Relaxed crystal structures

Y2MoTe3O12 (Pnma), relaxed in r2SCAN+D4:
{"group": "Pnma", "cell": {"a": 17.488, "b": 11.101, "c": 5.193}, "sites": [["Y", "8d", 0.0607, 0.0778, 0.2464], ["Mo", "4c", 0.1772, 0.25, 0.7367], ["Te", "4c", 0.452, 0.25, 0.7809], ["Te", "8d", 0.1697, 0.5861, 0.7277], ["O", "4c", 0.0368, 0.25, 0.4861], ["O", "4c", 0.1197, 0.25, 0.0239], ["O", "4c", 0.2697, 0.25, 0.8497], ["O", "4c", 0.3592, 0.25, 0.3525], ["O", "8d", 0.0101, 0.6153, 0.0984], ["O", "8d", 0.0708, 0.5632, 0.5826], ["O", "8d", 0.1584, 0.5115, 0.0416], ["O", "8d", 0.1707, 0.1184, 0.5376]]}

La2MoO4(Te2O5)(TeO3) (Pnma), relaxed in r2SCAN+D4:
{"group": "Pnma", "cell": {"a": 17.841, "b": 11.49, "c": 5.392}, "sites": [["La", "8d", 0.0645, 0.0769, 0.2451], ["Mo", "4c", 0.184, 0.25, 0.7385], ["Te", "4c", 0.4524, 0.25, 0.7859], ["Te", "8d", 0.1736, 0.5921, 0.7296], ["O", "4c", 0.0342, 0.25, 0.4884], ["O", "4c", 0.1259, 0.25, 0.0116], ["O", "4c", 0.2746, 0.25, 0.8516], ["O", "4c", 0.3525, 0.25, 0.3514], ["O", "8d", 0.0102, 0.6203, 0.1086], ["O", "8d", 0.0772, 0.5687, 0.5918], ["O", "8d", 0.1622, 0.5199, 0.0313], ["O", "8d", 0.1747, 0.1235, 0.5488]]}

ThTeO4 (P21/c), relaxed in r2SCAN+D4:
{"group": "P2_1/c", "cell": {"a": 7.172, "b": 7.913, "c": 6.94, "beta": 109.04}, "sites": [["Th", "4e", 0.0151, 0.1259, 0.7361], ["Te", "4e", 0.4363, 0.0976, 0.2731], ["O", "4e", 1.0706, 0.8612, 0.6246], ["O", "4e", 0.1527, 1.0819, 1.1033], ["O", "4e", 0.3662, 0.3054, 0.3606], ["O", "4e", 0.3441, 0.9239, 0.4205]]}

HfTeO4 (P21/c), relaxed in r2SCAN+D4:
{"group": "P2_1/c", "cell": {"a": 6.76, "b": 7.506, "c": 6.177, "beta": 106.52}, "sites": [["Hf", "4e", -0.0035, 0.1106, 0.7374], ["Te", "4e", 0.4434, 0.0828, 0.2362], ["O", "4e", 1.0292, 0.8502, 0.6102], ["O", "4e", 0.1788, 0.9954, 1.0426], ["O", "4e", 0.3156, 0.293, 0.2961], ["O", "4e", 0.3432, 0.9103, 0.4213]]}

ThTeO4 (P21/c), relaxed in r2SCAN+D4:
{"group": "P2_1/c", "cell": {"a": 8.706, "b": 5.127, "c": 8.233, "beta": 91.93}, "sites": [["Th", "4e", 0.1173, 0.7423, 0.1272], ["Te", "4e", 0.3661, 0.2572, 0.8991], ["O", "4e", 0.0162, 0.6404, 0.866], ["O", "4e", 0.175, 0.0745, 0.9031], ["O", "4e", 0.3373, 0.5004, 0.0678], ["O", "4e", 0.3225, 0.498, 0.7345]]}

HfTeO4 (P21/c), relaxed in r2SCAN+rVV10:
{"group": "P2_1/c", "cell": {"a": 8.247, "b": 4.933, "c": 7.529, "beta": 90.19}, "sites": [["Hf", "4e", 0.1039, 0.746, 0.1197], ["Te", "4e", 0.349, 0.2514, 0.9032], ["O", "4e", 0.0277, 0.6038, 0.8573], ["O", "4e", 0.1448, 0.0629, 0.9196], ["O", "4e", 0.3181, 0.526, 0.0763], ["O", "4e", 0.3127, 0.4939, 0.7159]]}

ZrO(TeO3) (P21/c), relaxed in r2SCAN+D4:
{"group": "P2_1/c", "cell": {"a": 8.327, "b": 4.954, "c": 7.562, "beta": 90.19}, "sites": [["Zr", "4e", 0.1049, 0.745, 0.1215], ["Te", "4e", 0.3479, 0.2513, 0.9027], ["O", "4e", 0.0277, 0.6039, 0.8578], ["O", "4e", 0.1463, 0.0622, 0.9175], ["O", "4e", 0.3176, 0.5239, 0.075], ["O", "4e", 0.3121, 0.4926, 0.7163]]}

ZrO(TeO3) (P21/c), relaxed in r2SCAN+D4:
{"group": "P2_1/c", "cell": {"a": 8.736, "b": 4.963, "c": 7.551, "beta": 109.04}, "sites": [["Zr", "4e", 0.1058, 0.7447, 0.1605], ["Te", "4e", 0.3523, 0.2522, 0.0379], ["O", "4e", 0.0313, 0.5998, 0.8681], ["O", "4e", 0.148, 0.0639, 0.9752], ["O", "4e", 0.3148, 0.5186, 0.1959], ["O", "4e", 0.3234, 0.4986, 0.8392]]}

HfTeO4 (P21/c), relaxed in r2SCAN+D4:
{"group": "P2_1/c", "cell": {"a": 8.688, "b": 4.949, "c": 7.527, "beta": 108.92}, "sites": [["Hf", "4e", 0.104, 0.7459, 0.1574], ["Te", "4e", 0.3518, 0.2535, 0.0387], ["O", "4e", 0.0314, 0.5992, 0.8673], ["O", "4e", 0.146, 0.0651, 0.9771], ["O", "4e", 0.3134, 0.5222, 0.1956], ["O", "4e", 0.3229, 0.4981, 0.8378]]}

ThTeO4 (Pca21), relaxed in r2SCAN+rVV10:
{"group": "Pca2_1", "cell": {"a": 5.491, "b": 11.217, "c": 5.647}, "sites": [["Th", "4a", 0.0082, 0.1242, 0], ["Te", "4a", 0.5089, 0.3628, 0.0331], ["O", "4a", 0.2595, 0.0056, 0.2523], ["O", "4a", 0.1744, 0.2577, 0.2942], ["O", "4a", 0.64, 0.2113, 0.1265], ["O", "4a", 0.7254, 0.4131, 0.3434]]}

ThTeO4 (Pca21), relaxed in r2SCAN+D4:
{"group": "Pca2_1", "cell": {"a": 5.5, "b": 11.253, "c": 5.649}, "sites": [["Th", "4a", 0.0083, 0.1238, 0], ["Te", "4a", 0.5097, 0.362, 0.0323], ["O", "4a", 0.26, 0.0056, 0.2518], ["O", "4a", 0.1735, 0.2565, 0.2952], ["O", "4a", 0.6417, 0.2116, 0.1277], ["O", "4a", 0.7286, 0.4134, 0.3409]]}

HfTeO4 (Pca21), relaxed in r2SCAN+rVV10:
{"group": "Pca2_1", "cell": {"a": 5.059, "b": 11.377, "c": 5.134}, "sites": [["Hf", "4a", 0.0089, 0.1108, 0], ["Te", "4a", 0.5044, 0.3425, 0.0623], ["O", "4a", 0.2938, 0.0073, 0.2314], ["O", "4a", 0.1821, 0.2284, 0.2772], ["O", "4a", 0.6622, 0.1956, 0.1521], ["O", "4a", 0.6575, 0.3933, 0.4064]]}

ThTeO4 (Pbcn), relaxed in r2SCAN+D4:
{"group": "Pbcn", "cell": {"a": 21.862, "b": 5.566, "c": 5.462}, "sites": [["Th", "8d", 0.8137, 0.7521, 0.9532], ["Te", "8d", 0.9287, 0.2519, 0.0089], ["O", "8d", 0.7551, 0.0011, 0.211], ["O", "8d", 0.8891, 0.971, 0.2043], ["O", "8d", 0.8441, 0.3382, 0.0032], ["O", "8d", 0.9315, 0.4046, 0.337]]}

HfZrO2(TeO3)2 (P21), relaxed in r2SCAN+D4:
{"group": "P2_1", "cell": {"a": 8.712, "b": 4.956, "c": 7.54, "beta": 108.98}, "sites": [["Hf", "2a", 0.1035, 0.7459, 0.9075], ["Zr", "2a", 0.1063, 0.7552, 0.4103], ["Te", "2a", 0.352, 0.2525, 0.7899], ["Te", "2a", 0.352, 0.2467, 0.2868], ["O", "2a", 0.0315, 0.5993, 0.6184], ["O", "2a", 0.0312, 0.9004, 0.1169], ["O", "2a", 0.1476, 0.0616, 0.7251], ["O", "2a", 0.1463, 0.4325, 0.2274], ["O", "2a", 0.3119, 0.5201, 0.946], ["O", "2a", 0.3163, 0.9791, 0.4455], ["O", "2a", 0.3244, 0.4979, 0.5903], ["O", "2a", 0.3219, 0.0013, 0.0867]]}

HfZrO2(TeO3)2 (P21), relaxed in r2SCAN+D4:
{"group": "P2_1", "cell": {"a": 6.779, "b": 7.526, "c": 6.193, "beta": 106.55}, "sites": [["Hf", "2a", 0.9981, 0.1106, 0.4891], ["Zr", "2a", 0.9953, 0.3877, 0.986], ["Te", "2a", 0.4453, 0.0831, 0.9883], ["Te", "2a", 0.4412, 0.4182, 0.4855], ["O", "2a", 0.03, 0.8513, 0.3629], ["O", "2a", 0.0286, 0.6508, 0.8568], ["O", "2a", 0.1806, 0.9977, 0.7946], ["O", "2a", 0.1775, 0.5065, 0.2913], ["O", "2a", 0.3183, 0.2926, 0.0489], ["O", "2a", 0.3146, 0.2084, 0.5453], ["O", "2a", 0.3465, 0.9108, 0.1729], ["O", "2a", 0.3411, 0.5899, 0.6701]]}

HfZrO2(TeO3)2 (Pnc2), relaxed in r2SCAN+D4:
{"group": "Pnc2", "cell": {"a": 5.133, "b": 22.839, "c": 5.146}, "sites": [["Hf", "4c", 0.2614, 0.1943, 0], ["Zr", "4c", 0.2337, 0.6948, 0.0185], ["Te", "4c", 0.1888, 0.0706, 0.4288], ["Te", "4c", 0.3087, 0.5859, 0.4643], ["O", "4c", -0.0331, 0.7478, 0.2113], ["O", "4c", 0.0251, 0.6404, 0.331], ["O", "4c", 0.1096, 0.1501, 0.343], ["O", "4c", 0.1624, 0.5516, 0.851], ["O", "4c", 0.3225, 0.056, 0.0904], ["O", "4c", 0.4012, 0.6502, 0.6819], ["O", "4c", 0.4941, 0.1355, 0.7076], ["O", "4c", 0.5304, 0.2462, 0.8072]]}
